Relaxed structures: amorphous SiO2/HfO2 with an oxide layer of 75% Sr and 25% P

Each slab has the added oxide between SiO2 below and HfO2 above. Learned potentials melted, quenched and relaxed it. DFT then relaxed only its middle, for up to 12 steps.

A slab (Hf24O107P2Si24Sr6), relaxed in r2SCAN:
163
Lattice="10.5 0 0 0 10.5 0 0 0 30" pbc="T T F"
O 4.485 0.013 5.079
O 4.401 7.62 5.142
O 4.502 2.638 5.625
O 2.312 8.982 5.719
Si 3.951 9.093 5.678
O 3.802 5.15 5.821
Si 5.057 1.201 6.076
O 6.688 1.162 6.241
Si 4.222 6.594 6.423
O 2.048 3.235 6.453
Si 3.596 3.694 6.47
O 0.42 6.954 6.856
Si 1.615 8.083 6.928
O 8.996 0.065 7.128
O 10.227 4.294 7.079
O 4.698 9.013 7.142
O 5.656 6.439 7.165
O 2.917 7.122 7.337
O 8.428 6.353 7.354
Si 7.608 0.792 7.557
O 4.47 0.941 7.593
Si 0.862 3.185 7.554
Si 9.959 5.845 7.595
O 0.477 1.61 7.737
O 0.916 9.347 7.729
Si 10.395 0.1 7.99
O 4.059 3.789 8.017
Si 6.963 6.134 8.057
O 6.933 4.547 8.348
Si 5.059 10.08 8.29
O 8.03 2.126 8.429
O 6.671 10.283 8.456
O 1.39 3.783 8.98
Si 7.108 3.206 9.183
O 10.274 5.738 9.194
O 5.735 2.418 9.428
Si 4.249 3.031 9.418
O 6.696 6.961 9.453
O 10.122 0.033 9.61
O 4.398 9.577 9.595
O 3.357 1.764 9.888
Si 0.647 4.723 10.129
O 2.075 8.61 10.352
O 7.579 3.672 10.635
O 4.185 4.134 10.623
Si 3.627 8.862 10.787
Si 6.158 7.261 10.978
Si 10.475 0.453 11.123
O 1.747 5.375 11.12
O 4.492 7.494 11.067
O 10.274 3.832 11.159
O 1.389 1.224 11.353
Si 2.991 1.216 11.362
O 10.261 7.225 11.359
Si 0.984 8.176 11.514
O 9.375 1.474 11.722
O 6.777 5.917 11.841
O 6.706 8.516 11.758
O 3.588 10.236 11.776
Si 7.096 4.323 12.018
O 0.276 9.616 12.056
Si 4.18 3.82 12.213
Si 9.737 2.943 12.406
O 3.499 2.334 12.464
O 2.094 7.521 12.57
O 5.736 3.709 12.693
Si 1.992 5.89 12.66
O 8.342 3.758 12.944
Sr 8.594 7.768 12.914
O 3.336 4.943 13.05
O 0.107 2.629 13.713
O 8.131 10.19 13.776
O 0.988 5.642 13.896
Sr 5.593 9.787 13.925
O 3.074 9.455 14.322
Sr 0.833 0.125 14.464
O 8.608 6.094 15.015
O 9.785 8.6 15.028
Sr 7.848 2.426 15.123
Sr 1.8 3.708 15.188
Si 8.604 9.768 15.249
O 5.622 1.222 15.389
Hf 0.122 6.672 15.622
O 6.244 6.749 15.707
O 2.435 7.474 15.814
P 3.024 8.913 15.761
O 9.306 0.565 15.961
O 7.251 9.296 15.987
P 7.47 5.886 16.073
O 7.085 4.438 16.299
O 4.497 9.015 16.303
O 0.192 4.886 16.457
O 2.073 9.902 16.484
Hf 5.299 0.86 17.244
O 8.963 3.039 17.378
O 7.956 6.575 17.388
O 0.323 7.294 17.411
Hf 6.424 8.112 17.39
O 2.287 4.067 17.566
O 7.332 1.058 17.892
O 0.789 1.808 17.926
O 5.26 2.837 17.893
O 10.398 9.759 18.021
O 3.413 1.037 18.09
Hf 9.445 1.008 18.083
Hf 0.203 3.902 18.325
Sr 2.462 6.471 18.326
Hf 7.237 3.156 18.543
O 7.892 8.748 18.635
O 5.616 9.772 18.571
O 5.165 7.101 18.691
O 2.967 8.749 18.726
Hf 1.725 10.277 18.706
Hf 3.353 2.913 18.792
Hf 9.735 7.918 18.926
O 6.912 4.779 19.542
O 10.454 5.673 19.555
O 9.432 2.716 19.698
O 3.835 4.832 19.81
O 1.54 3.486 20.041
Hf 4.439 8.757 20.019
Hf 7.127 10.35 19.98
O 9.064 0.045 20.106
O 6.642 1.935 20.082
O 0.748 8.642 20.067
Hf 5.467 5.857 20.197
O 1.348 0.773 20.527
O 3.971 2.461 20.683
O 9.115 7.572 20.933
O 6.415 8.559 20.877
O 3.905 10.343 20.907
Hf 0.172 2.359 21.283
O 3.845 7.328 21.302
Hf 2.894 4.084 21.628
Hf 10.363 5.979 21.74
Hf 10.287 9.428 21.739
Hf 5.633 2.32 21.837
O 6.442 0.342 21.947
O 6.382 6.068 21.932
O 1.897 5.713 22.091
Hf 2.801 0.621 22.326
O 9.991 4.046 22.373
Hf 7.663 7.665 22.408
O 9.949 0.878 22.469
O 2.049 2.55 22.499
O 4.683 4.173 22.601
O 1.515 9.677 22.63
O 7.471 2.753 22.664
O 0.429 7.587 22.878
Hf 2.52 7.745 22.881
O 8.605 9.344 23.025
O 8.726 6.087 23.114
O 4.517 1.364 23.15
Hf 8.239 1.002 23.584
Hf 5.324 5.887 23.623
O 3.637 9.478 23.582
Hf 5.557 9.929 23.563
O 6.122 7.957 23.734
Hf 8.363 4.129 23.799
O 3.57 6.618 24.126
O 6.709 4.888 24.598
O 8.961 2.474 24.703
O 6.797 0.31 24.754

A slab (Hf24O107P2Si24Sr6), relaxed in r2SCAN:
163
Lattice="10.5 0 0 0 10.5 0 0 0 30" pbc="T T F"
O 0.985 2.749 5.483
O 1.237 5.369 5.609
O 4.037 5.784 5.681
O 2.299 7.861 5.834
O 2.121 0.061 5.857
O 10.129 0.573 5.857
O 9.185 4.072 6.065
Si 1.067 1.28 6.192
O 7.373 2.01 6.245
Si 0.334 4.105 6.18
O 6.572 4.59 6.168
Si 2.515 6.272 6.157
O 6.233 7.219 6.228
O 8.583 8.67 6.162
Si 5.492 5.781 6.494
Si 7.741 3.559 6.696
Si 1.964 9.177 6.732
O 6.373 9.893 6.702
Si 9.562 9.841 6.77
Si 7.108 8.425 6.861
Si 7.122 0.737 7.26
O 0.416 9.106 7.282
O 8.574 0.166 7.787
O 1.441 1.63 7.761
O 0.587 4.054 7.781
O 2.531 6.176 7.775
O 5.068 5.57 8.055
O 2.905 9.26 8.058
O 3.155 3.699 8.325
O 7.752 3.458 8.352
O 7.347 8.009 8.42
O 6.284 1.317 8.516
Si 1.657 3.068 8.497
Si 3.575 5.255 8.609
Si 6.794 2.628 9.341
O 9.567 7.648 9.665
Si 2.812 9.485 9.654
Si 7.98 7.365 9.751
O 5.798 3.833 9.918
O 3.34 0.474 10.096
O 1.366 2.941 10.082
O 7.698 5.75 10.124
O 3.468 5.575 10.188
O 1.289 9.143 10.192
O 3.846 8.47 10.401
O 7.558 2.019 10.632
Si 0.289 7.956 10.687
O 1.088 6.561 10.781
Si 6.486 4.944 10.942
O 7.306 8.2 10.948
Si 2.44 5.941 11.406
Si 3.802 0.84 11.639
Si 1.65 2.981 11.695
O 5.346 1.349 11.841
O 5.937 6.158 11.866
O 2.961 2.124 12.1
Si 6.766 2.136 12.069
O 1.996 4.549 12.114
O 10.133 8.297 12.132
Si 3.894 8.465 12.051
O 6.775 3.855 12.162
Si 6.637 7.605 12.298
O 3.109 7.065 12.388
O 3.382 9.976 12.459
O 0.421 2.428 12.551
O 5.366 8.473 12.685
Sr 9.179 4.038 13.125
O 7.683 1.82 13.312
O 7.853 7.614 13.372
Si 9.52 7.605 13.52
Sr 9.713 0.534 13.784
O 9.932 6.104 13.896
O 9.941 8.795 14.665
O 1.897 8.031 14.767
O 5.934 10.21 14.976
O 1.242 10.478 15.043
O 5.765 7.577 15.409
P 0.947 9.021 15.358
O 9.179 1.784 15.726
P 5.905 9.035 15.924
Sr 6.531 1.822 16.229
Sr 2.473 1.764 16.427
Sr 3.402 6.986 16.377
O 4.42 3.239 16.683
O 8.22 3.964 16.724
Sr 7.751 6.552 16.653
O 7.268 9.058 16.71
Si 9.485 2.897 16.808
O 0.525 3.436 16.831
O 0.745 8.765 16.832
O 4.589 9.196 16.793
O 2.659 5.278 18.281
O 2.605 0.057 18.427
O 9.266 2.406 18.396
O 6.196 5.238 18.367
O 9.095 7.625 18.411
O 6.098 0.026 18.561
O 2.596 2.74 18.611
O 6.221 2.679 18.581
Hf 4.441 3.903 18.572
O 2.735 7.991 18.564
O 9.627 10.239 18.625
O 9.637 5.017 18.704
O 6.034 7.93 18.673
Hf 1.001 4.126 18.843
Hf 0.949 9.328 18.831
Hf 7.815 4.021 18.942
Hf 7.803 9.231 18.862
Hf 4.407 9.313 18.901
Hf 9.586 1.264 20.099
Hf 2.626 1.396 20.113
Hf 6.107 1.369 20.125
Hf 2.698 6.616 20.058
Hf 6.068 6.575 20.115
Hf 9.557 6.6 20.068
O 4.361 5.471 20.156
O 0.907 0.274 20.323
O 0.969 5.569 20.279
O 4.321 0.244 20.36
O 7.843 0.222 20.355
O 0.762 2.816 20.439
O 7.804 5.485 20.378
O 0.75 8.064 20.407
O 4.385 2.775 20.451
O 7.886 2.757 20.564
O 4.335 8.027 20.576
O 7.847 8.043 20.575
O 2.584 1.646 22.204
O 6.093 1.649 22.201
O 9.594 1.649 22.197
O 2.582 6.897 22.205
O 6.091 6.902 22.201
O 9.589 6.902 22.208
O 2.587 4.17 22.403
O 6.089 4.173 22.394
O 9.588 4.176 22.395
O 2.597 9.423 22.4
O 6.096 9.426 22.392
O 9.599 9.424 22.4
Hf 0.836 3.055 22.686
Hf 4.339 3.058 22.689
Hf 7.841 3.058 22.683
Hf 0.846 8.306 22.694
Hf 4.346 8.309 22.687
Hf 7.845 8.309 22.688
Hf 2.597 0.391 23.789
Hf 6.098 0.391 23.784
Hf 9.599 0.394 23.784
Hf 2.587 5.641 23.789
Hf 6.091 5.643 23.783
Hf 9.588 5.642 23.788
O 0.84 1.68 24.158
O 4.342 1.682 24.157
O 7.85 1.682 24.152
O 0.834 4.489 24.215
O 4.342 4.493 24.214
O 7.837 4.492 24.211
O 0.84 6.931 24.166
O 4.338 6.933 24.155
O 7.837 6.934 24.161
O 0.85 9.739 24.221
O 4.352 9.741 24.215
O 7.845 9.742 24.213

A slab (Hf24O107P2Si24Sr6), relaxed in r2SCAN:
163
Lattice="10.5 0 0 0 10.5 0 0 0 29" pbc="T T F"
O 5.09 1.649 5.042
O 3.092 10.142 5.024
O 2.459 2.173 5.057
O 7.808 2.2 5.307
O 2.63 7.328 5.331
Si 3.602 1.123 5.527
O 10.441 2.784 5.622
O 6.095 4.151 5.568
O 2.141 4.635 5.715
O 9.418 0.23 5.785
Si 6.279 2.517 5.758
O 0.182 6.115 5.777
Si 3.26 8.761 5.874
Si 1.507 3.139 5.954
Si 9.194 1.832 6.083
Si 1.749 6.162 6.107
O 4.846 8.746 6.098
O 8.343 5.433 6.214
O 9.32 8.074 6.341
O 6.265 6.781 6.514
Si 6.777 5.261 6.559
O 7.219 9.412 6.637
Si 9.443 6.507 6.713
Si 8.832 9.543 6.738
Si 6.088 8.315 7.004
O 3.617 1.126 7.158
O 6.202 2.205 7.357
O 2.619 8.9 7.352
O 1.699 2.822 7.549
O 8.988 1.961 7.708
O 1.749 6.509 7.715
O 6.53 4.688 8.058
Si 3.077 2.262 8.185
O 9.324 9.931 8.236
O 4.138 3.494 8.285
O 9.465 6.393 8.345
Si 5.746 3.326 8.435
Si 2.61 7.685 8.427
O 5.972 8.357 8.637
O 3.969 6.852 8.74
Si 9.413 0.928 8.928
O 0.342 1.345 9.604
O 2.915 1.575 9.65
O 1.605 8.229 9.589
Si 9.559 5.75 9.797
Si 5.136 7.435 9.759
O 6.119 3.305 10.023
O 0.296 4.751 10.05
O 8.404 0.821 10.204
O 8.203 5.036 10.213
O 5.836 6.073 10.335
Si 1.59 1.608 10.622
Si 6.697 4.741 10.71
O 9.901 7.003 10.78
Si 0.525 8.159 10.759
O 4.518 8.369 10.858
O 10.16 9.492 11.02
O 1.618 3.054 11.361
Si 8.638 10.127 11.351
Sr 5.322 10.441 11.407
O 7.363 9.242 11.484
Si 0.571 4.269 11.6
O 1.771 0.589 11.853
O 1.473 7.977 12.098
O 6.675 4.486 12.283
O 1.576 5.437 12.343
O 9.761 3.978 12.413
O 9.081 0.3 12.768
P 1.367 6.786 13.137
O 5.52 1.579 13.339
Hf 0.56 10.474 13.332
Sr 4.701 4.021 13.476
Sr 8.353 5.739 13.645
O 10.497 6.884 13.716
Sr 8.452 2.292 13.944
O 2.597 6.943 14.029
O 0.088 1.186 14.698
O 1.618 9.469 14.657
Si 5.169 1.102 14.847
O 6.285 5.239 14.979
O 4.407 10.175 14.954
O 9.661 4.086 15.053
Hf 3.27 8.51 15.296
O 4.148 2.284 15.43
O 5.117 7.607 15.494
O 1.646 3.676 15.621
O 6.572 1.214 15.722
P 0.307 4.345 15.964
O 0.626 5.892 16.024
Si 5.373 6.085 15.976
O 3.948 5.265 16.088
O 9.668 8.485 16.116
Si 10.025 7.009 16.617
Hf 3.38 3.535 16.738
O 8.621 6.207 16.659
Sr 0.413 10.415 16.714
Sr 7.289 8.843 17.033
O 2.536 8.202 17.077
O 7.731 3.428 17.438
O 10.474 3.888 17.396
O 5.949 6.309 17.513
Hf 6.802 1.747 17.723
O 5.552 0.094 17.946
O 8.508 0.589 17.871
O 5.057 3.209 17.98
O 0.219 7.157 18.108
Hf 7.703 5.205 18.208
O 2.446 3.558 18.582
Hf 2.329 7.279 18.929
O 7.741 7.198 19.008
Hf 0.395 3.875 19.331
O 3.947 8.477 19.343
O 3.857 5.849 19.355
O 9.258 5.126 19.498
Hf 5.571 7.051 19.53
O 0.028 1.895 19.658
Hf 4.245 3.661 19.714
O 9.193 9.214 19.733
Hf 4.75 10.317 19.664
Hf 8.953 0.623 19.844
Hf 9.636 7.314 19.789
O 7.094 1.603 19.923
O 3.968 1.694 19.966
O 6.354 5.166 19.979
O 1.318 5.543 20.046
O 1.297 8.506 20.051
O 6.292 8.957 20.108
O 0.03 0.099 21.652
O 5.279 0.094 21.663
O 0.025 3.595 21.652
O 5.275 3.589 21.666
O 0.027 7.097 21.654
O 5.276 7.085 21.665
O 2.559 0.094 21.848
O 2.555 3.598 21.85
O 2.556 7.096 21.849
O 7.807 0.092 21.857
O 7.802 3.589 21.865
O 7.805 7.091 21.86
Hf 1.441 1.845 22.131
Hf 1.44 5.346 22.133
Hf 1.442 8.846 22.134
Hf 6.693 8.841 22.147
Hf 6.69 1.839 22.152
Hf 6.69 5.34 22.152
Hf 4.025 0.092 23.244
Hf 9.282 0.093 23.242
Hf 4.023 3.593 23.246
Hf 9.282 3.59 23.244
Hf 4.024 7.092 23.246
Hf 9.28 7.092 23.244
O 0.077 1.845 23.609
O 5.32 1.839 23.624
O 0.076 5.343 23.61
O 5.321 5.338 23.624
O 0.076 8.848 23.608
O 5.32 8.842 23.615
O 2.878 1.845 23.66
O 8.135 1.839 23.677
O 2.878 5.347 23.665
O 8.136 5.343 23.674
O 2.877 8.844 23.668
O 8.134 8.844 23.674

A slab (Hf24O107P2Si24Sr6), relaxed in r2SCAN:
163
Lattice="10.5 0 0 0 10.5 0 0 0 29" pbc="T T F"
O 4.387 8.602 5.022
O 2.157 7.042 5.162
O 7.006 9.18 5.188
O 1.742 9.541 5.241
O 4.971 0.527 5.433
O 9.665 8.575 5.45
Si 2.89 8.423 5.598
Si 5.517 9.542 5.739
O 10.315 5.756 5.842
O 5.868 2.868 5.877
O 2.182 4.626 5.902
O 7.888 6.806 5.946
O 10.125 0.453 5.97
O 8.047 4.34 6.047
Si 8.16 8.385 6.021
Si 1.388 6 6.14
Si 0.329 9.527 6.06
O 3.144 2.26 6.185
Si 4.702 1.822 6.344
O 0.4 2.81 6.361
Si 8.85 5.644 6.511
Si 1.938 3.24 6.665
Si 7.188 3.207 6.769
Si 9.874 1.693 6.942
O 8.286 2.009 6.924
O 3.113 8.473 7.215
O 5.635 9.435 7.352
O 8.072 8.752 7.615
O 0.643 9.047 7.598
O 1.496 6.551 7.671
O 4.987 1.571 7.936
O 8.966 5.626 8.134
Si 1.843 8.073 8.139
O 1.97 3.516 8.25
O 6.578 3.609 8.239
O 10.328 1.296 8.427
Si 6.776 9.222 8.479
O 7.498 0.085 8.979
Si 5.668 2.536 9.129
O 6.447 8.179 9.629
Sr 1.659 1.037 9.695
Si 1.622 4.337 9.695
Si 9.197 5.601 9.727
O 2.106 8.156 9.708
O 0.238 5.201 9.851
O 2.714 5.517 9.953
O 4.855 3.514 10.174
O 6.13 1.468 10.323
O 8.791 7.087 10.377
Si 7.535 0.596 10.49
O 8.342 4.437 10.506
Si 2.642 6.945 10.744
O 1.596 3.171 10.774
Si 7.526 8.017 10.841
O 4.239 7.309 10.942
O 8.499 1.729 11.161
O 7.765 9.624 11.302
Si 8.275 3.334 11.704
Si 5.164 3.62 11.788
O 2.364 0.723 12.034
O 6.736 7.145 11.954
Si 5.156 6.75 12.127
O 1.848 6.997 12.099
O 6.706 3.286 12.231
O 4.935 5.152 12.305
O 4.274 2.535 12.62
O 4.811 10.388 12.847
Si 3.632 1.041 12.902
Sr 0.955 2.7 13.031
O 9.201 3.553 12.965
O 4.755 7.642 13.455
Si 5.216 9.164 13.889
O 9.901 1.045 14.022
Sr 2.051 7.955 14.161
Sr 7.381 1.474 14.266
O 6.72 9.376 14.278
O 3.134 1.123 14.488
O 3.224 5.484 14.933
O 0.038 9.27 14.918
O 4.117 9.306 15.127
O 1.06 4.054 15.247
P 10.166 0.216 15.264
Sr 8.362 8.261 15.494
Si 3.823 0.315 15.742
P 2.028 5.17 15.764
O 1.1 6.415 15.939
O 8.584 5.934 16.008
O 8.809 0.185 16.08
O 0.743 0.86 16.142
O 5.219 1.048 16.112
O 8.281 2.834 16.063
Hf 9.581 4.258 16.081
O 3.066 0.089 17.146
Sr 4.841 6.293 17.124
O 2.452 4.905 17.247
O 10.228 2.768 17.724
O 6.851 7.888 17.666
Hf 8.336 1.575 17.795
O 6.81 5.208 17.822
O 2.897 7.631 17.828
O 10.04 5.212 17.869
O 10.088 7.827 17.895
O 3.106 2.384 18.036
O 6.491 2.617 17.959
Hf 1.323 1.252 18.078
Hf 1.227 6.542 18.149
Hf 4.966 1.317 18.184
Hf 8.297 6.432 18.178
O 6.966 0.176 18.416
O 9.808 0.34 18.604
O 4.653 4.946 19.211
Hf 6.471 8.96 19.331
O 1.58 10.174 19.303
O 4.685 10.172 19.294
Hf 3.062 3.839 19.432
Hf 6.515 4.013 19.394
Hf 3.162 8.864 19.368
Hf 10.216 9.116 19.436
Hf 10.087 3.884 19.478
O 1.397 5.071 19.593
O 8.41 2.548 19.738
O 8.376 5.154 19.781
O 8.34 8.036 19.834
O 1.238 2.472 19.863
O 4.845 2.498 19.93
O 1.306 7.736 19.889
O 4.874 7.741 19.87
O 3.087 3.676 21.536
O 6.589 3.673 21.535
O 10.087 3.675 21.534
O 3.094 8.921 21.531
O 6.589 8.925 21.533
O 10.095 8.927 21.53
O 3.09 1.148 21.721
O 6.586 1.147 21.726
O 10.088 1.15 21.728
O 3.088 6.397 21.732
O 6.592 6.395 21.723
O 10.084 6.399 21.729
Hf 1.339 2.265 22.014
Hf 4.837 2.267 22.016
Hf 8.336 2.265 22.016
Hf 1.337 7.513 22.014
Hf 4.841 7.513 22.015
Hf 8.338 7.515 22.014
Hf 3.085 4.927 23.121
Hf 6.588 4.929 23.118
Hf 10.083 4.928 23.119
Hf 3.091 10.177 23.113
Hf 6.587 10.18 23.117
Hf 10.09 10.178 23.114
O 1.342 0.823 23.538
O 4.836 0.828 23.544
O 8.336 0.828 23.543
O 1.336 3.631 23.49
O 4.835 3.635 23.491
O 8.336 3.635 23.49
O 1.332 6.074 23.544
O 4.841 6.076 23.542
O 8.334 6.079 23.549
O 1.343 8.882 23.485
O 4.842 8.884 23.487
O 8.342 8.888 23.482

A slab (Hf24O107P2Si24Sr6), relaxed in r2SCAN:
163
Lattice="10.5 0 0 0 10.5 0 0 0 29" pbc="T T F"
O 1.002 2.716 5.137
O 2.104 0.169 5.199
O 2.278 7.878 5.158
O 9.487 4.816 5.254
O 1.642 5.239 5.265
O 3.65 2.209 5.402
O 10.461 9.365 5.461
Si 0.465 4.179 5.679
Si 1.547 9.244 5.74
Si 2.14 1.703 5.751
O 4.192 6.049 5.844
O 9.032 7.354 5.844
O 7.857 9.764 5.807
O 6.905 5.936 5.902
Si 2.596 6.413 5.863
O 5.622 3.816 6.001
Si 8.516 5.862 6.115
O 6.033 1.217 6.173
Si 4.952 2.414 6.349
Si 9.152 8.893 6.273
Si 5.515 5.344 6.516
Si 6.982 0.121 6.876
O 0.287 3.91 7.269
O 1.738 9.137 7.344
O 2.01 1.713 7.387
O 2.138 6.531 7.418
O 8.753 5.523 7.679
O 6.092 9.52 7.706
O 8.085 0.843 7.859
O 4.447 2.524 7.9
O 9.304 9.105 7.908
O 5.449 5.414 8.152
Si 2.284 7.912 8.241
O 3.814 0.083 8.267
Si 3.244 1.565 8.43
Si 9.769 4.477 8.369
O 3.886 8.082 8.489
Si 9.32 0.061 8.721
O 8.803 3.131 8.707
Si 4.805 9.402 8.677
O 0.409 0.343 9.095
Si 5.074 5.516 9.7
O 1.577 7.787 9.669
O 2.575 1.667 9.911
Si 8.132 2.212 9.893
O 10.148 4.956 9.88
O 6.542 1.856 9.969
O 8.787 0.701 10.124
O 3.614 5.104 10.094
O 5.464 7.052 10.211
O 5.312 9.956 10.152
Si 1.287 0.71 10.437
O 6.153 4.601 10.603
Si 5.831 0.783 11.004
O 8.552 3.121 11.189
Si 1.824 8.185 11.232
O 1.772 9.852 11.178
Si 9.408 4.499 11.276
O 0.633 1.736 11.509
Sr 3.481 3.42 11.661
Si 4.924 7.414 11.689
O 8.307 5.607 11.841
O 3.336 7.733 11.76
O 4.804 1.529 11.958
O 7.017 0.305 12.068
Si 6.713 5.043 12.062
O 0.708 7.499 12.139
O 0.087 4.194 12.357
O 5.747 8.594 12.36
O 5.53 6.145 12.597
Si 0.572 2.688 12.841
Si 6.992 9.427 12.894
O 8.407 8.745 12.988
O 6.683 4.054 13.291
O 1.991 2.788 13.548
Hf 9.704 7.384 13.596
O 9.913 2.081 13.815
Sr 6.228 1.977 14.256
O 6.433 9.813 14.405
O 3.792 9.735 14.479
O 8.629 6.443 14.926
O 0.334 8.095 14.927
Sr 6.352 5.735 15.138
P 5.104 9.54 15.216
P 9.632 1.967 15.358
O 8.19 1.658 15.528
Sr 2.735 1.77 15.622
O 4.881 3.667 15.83
Sr 2.502 8.028 15.771
O 5.179 8.094 15.768
O 0.07 0.841 15.877
O 10.06 3.285 16.041
O 5.187 0.262 16.162
Sr 9.871 7.407 17.037
O 3.356 6.309 17.437
O 1.247 9.21 17.645
O 6.093 5.654 17.744
O 3.888 1.947 17.796
O 1.347 2.132 17.777
Hf 5.033 3.702 17.758
O 0.768 5.46 17.77
O 3.798 9.191 17.846
Hf 0.084 0.329 17.943
O 6.375 2.138 17.858
O 6.3 9.055 17.998
Hf 10.445 3.682 18.071
Hf 4.88 7.456 18.159
O 9.034 9.663 18.186
Hf 5.126 0.319 18.268
O 9.395 1.838 18.685
O 8.612 4.192 18.771
O 8.598 7.15 19.036
O 3.504 4.054 19.123
Hf 2.247 5.795 19.177
Hf 2.571 2.171 19.391
Hf 7.614 2.301 19.371
Hf 7.374 5.653 19.378
Hf 7.676 8.925 19.376
Hf 2.388 9.094 19.384
O 3.687 0.383 19.73
O 3.606 7.387 19.693
O 1.084 0.358 19.78
O 6.622 0.417 19.794
O 1.047 3.812 19.829
O 6.273 3.868 19.839
O 1.099 7.435 19.832
O 6.201 7.341 19.869
O 2.243 2.141 21.493
O 7.49 2.137 21.481
O 2.246 5.638 21.5
O 7.493 5.644 21.484
O 2.243 9.134 21.493
O 7.491 9.136 21.488
O 4.963 2.129 21.681
O 10.218 2.139 21.683
O 4.968 5.632 21.69
O 10.219 5.636 21.687
O 4.966 9.13 21.688
O 10.218 9.137 21.681
Hf 0.834 0.387 21.973
Hf 6.08 0.382 21.97
Hf 0.836 3.888 21.982
Hf 6.079 3.881 21.965
Hf 0.837 7.387 21.978
Hf 6.085 7.382 21.975
Hf 3.499 2.129 23.078
Hf 8.746 2.136 23.067
Hf 3.502 5.629 23.083
Hf 8.746 5.636 23.07
Hf 3.499 9.128 23.078
Hf 8.749 9.136 23.07
O 2.207 0.386 23.444
O 7.455 0.392 23.439
O 7.454 3.888 23.433
O 7.456 7.387 23.449
O 4.65 0.379 23.503
O 9.896 0.386 23.496
O 2.207 3.881 23.456
O 4.65 3.876 23.5
O 9.894 3.885 23.503
O 2.207 7.388 23.455
O 4.65 7.378 23.506
O 9.896 7.388 23.496

A slab (Hf24O107P2Si24Sr6), relaxed in r2SCAN:
163
Lattice="10.5 0 0 0 10.5 0 0 0 30" pbc="T T F"
O 3.56 4.599 5.492
O 1.228 3.155 5.694
O 6.222 5.467 5.746
O 5.62 2.829 5.818
O 1.014 5.761 5.844
O 0.452 0.403 6.089
Si 5.069 4.354 6.138
Si 2.032 4.522 6.143
O 6.392 0.08 6.202
O 8.871 6.285 6.159
O 6.923 8.059 6.267
O 0.21 8.219 6.349
Si 7.275 6.494 6.501
Si 10.4 6.647 6.646
Si 0.953 1.858 6.655
Si 6.131 1.59 6.77
Si 10.399 9.663 7.022
Si 7.186 9.444 7.082
O 8.786 9.761 7.192
O 2.431 1.623 7.265
O 7.603 1.926 7.329
O 10.278 2.245 7.71
O 4.848 4.446 7.745
O 2.263 4.556 7.755
O 5.017 1.381 7.923
O 8.531 4.134 8.085
O 7.056 6.276 8.092
Si 8.781 2.547 8.217
O 0.083 6.417 8.256
Si 3.51 1.493 8.457
O 0.661 9.747 8.467
O 6.623 9.384 8.617
Si 3.548 4.322 8.714
Si 7.683 5.137 9.023
O 8.862 8.103 9.151
O 3.064 0.186 9.266
O 3.448 2.837 9.361
Si 9.795 6.87 9.58
O 8.832 2.177 9.78
Si 7.708 9.029 9.79
Si 1.542 10.184 9.767
O 3.625 5.347 9.915
O 6.615 4.563 10.114
O 8.79 5.717 10.059
O 8.499 10.258 10.414
O 0.498 0.693 10.588
O 2.05 9.016 10.743
Si 9.377 1.042 10.804
O 0.195 7.22 10.84
O 6.939 8.291 10.984
Si 3.571 5.281 11.529
Si 6.592 4.721 11.755
O 3.245 6.809 11.857
O 2.457 4.304 12.148
O 4.962 4.542 12.071
Si 2.519 8.227 12.069
O 8.937 1.437 12.305
O 6.854 6.176 12.397
Si 7.322 7.7 12.439
O 7.635 3.732 12.455
Si 10.437 7.105 12.454
O 3.727 9.057 12.743
O 0.229 5.587 12.821
O 8.94 7.765 12.751
O 1.161 8.093 13.004
Sr 3.881 2.358 13.137
Si 7.821 2.283 13.25
O 6.291 1.813 13.404
Si 1.472 4.705 13.517
O 6.412 8.58 13.495
Si 4.822 8.866 13.941
O 1.098 3.258 14.056
O 2.311 5.646 14.472
O 4.684 10.428 14.502
O 8.506 2.192 14.727
O 9.275 5.392 15.053
O 4.51 7.885 15.134
Sr 9.673 10.245 15.357
O 3.664 1.891 15.472
O 2.281 10.198 15.518
O 9.893 7.851 15.599
P 3.623 0.384 15.657
Sr 10.258 3.435 16.013
Sr 2.213 7.458 15.973
Sr 6.354 1.758 16.052
P 9.551 6.434 16.101
Sr 6.489 8.233 16.613
O 7.803 10.414 16.726
O 0.356 5.946 16.87
O 4.456 10.495 16.884
O 8.26 6.489 16.991
O 9.787 1.506 18.475
O 9.592 4.219 18.452
O 6.12 4.287 18.513
O 2.711 6.76 18.502
O 6.183 1.516 18.555
O 2.678 4.277 18.584
O 6.038 6.799 18.58
O 2.585 9.477 18.606
O 9.803 9.497 18.563
O 2.618 1.469 18.691
O 6.128 9.493 18.659
Hf 7.953 0.145 18.779
Hf 0.889 5.479 18.934
Hf 7.898 5.512 18.931
Hf 4.365 0.16 18.987
Hf 4.394 5.4 19.017
O 9.678 6.657 19.047
Hf 0.948 0.179 19.089
Hf 6.188 2.843 20.095
Hf 9.622 2.842 20.057
Hf 2.644 2.876 20.131
Hf 2.66 8.067 20.131
Hf 6.144 8.102 20.176
Hf 9.687 8.197 20.221
O 0.856 3.966 20.313
O 7.905 3.989 20.331
O 7.934 9.22 20.297
O 4.425 3.97 20.413
O 4.372 9.213 20.422
O 7.951 1.452 20.497
O 0.943 9.253 20.525
O 0.865 1.468 20.628
O 4.437 1.465 20.575
O 1.084 6.684 20.604
O 4.381 6.675 20.596
O 7.737 6.686 20.608
O 2.653 2.601 22.277
O 6.156 2.604 22.274
O 9.647 2.607 22.278
O 2.669 7.85 22.27
O 6.162 7.853 22.27
O 9.655 7.855 22.276
O 2.658 0.075 22.466
O 6.162 0.078 22.465
O 9.66 0.077 22.468
O 2.661 5.323 22.469
O 6.161 5.325 22.472
O 9.661 5.328 22.48
Hf 0.909 1.191 22.759
Hf 4.41 1.192 22.754
Hf 7.909 1.196 22.757
Hf 0.914 6.438 22.759
Hf 4.413 6.441 22.756
Hf 7.91 6.444 22.762
Hf 2.659 3.854 23.862
Hf 6.158 3.855 23.862
Hf 9.657 3.855 23.866
Hf 2.663 9.103 23.855
Hf 6.162 9.106 23.854
Hf 9.661 9.107 23.86
O 0.903 2.559 24.232
O 4.408 2.561 24.229
O 7.902 2.562 24.235
O 0.918 7.809 24.226
O 4.417 7.811 24.227
O 7.907 7.814 24.234
O 0.913 5.001 24.292
O 4.407 5.004 24.287
O 7.908 5.005 24.291
O 0.911 10.25 24.285
O 4.41 10.254 24.279
O 7.913 10.256 24.282
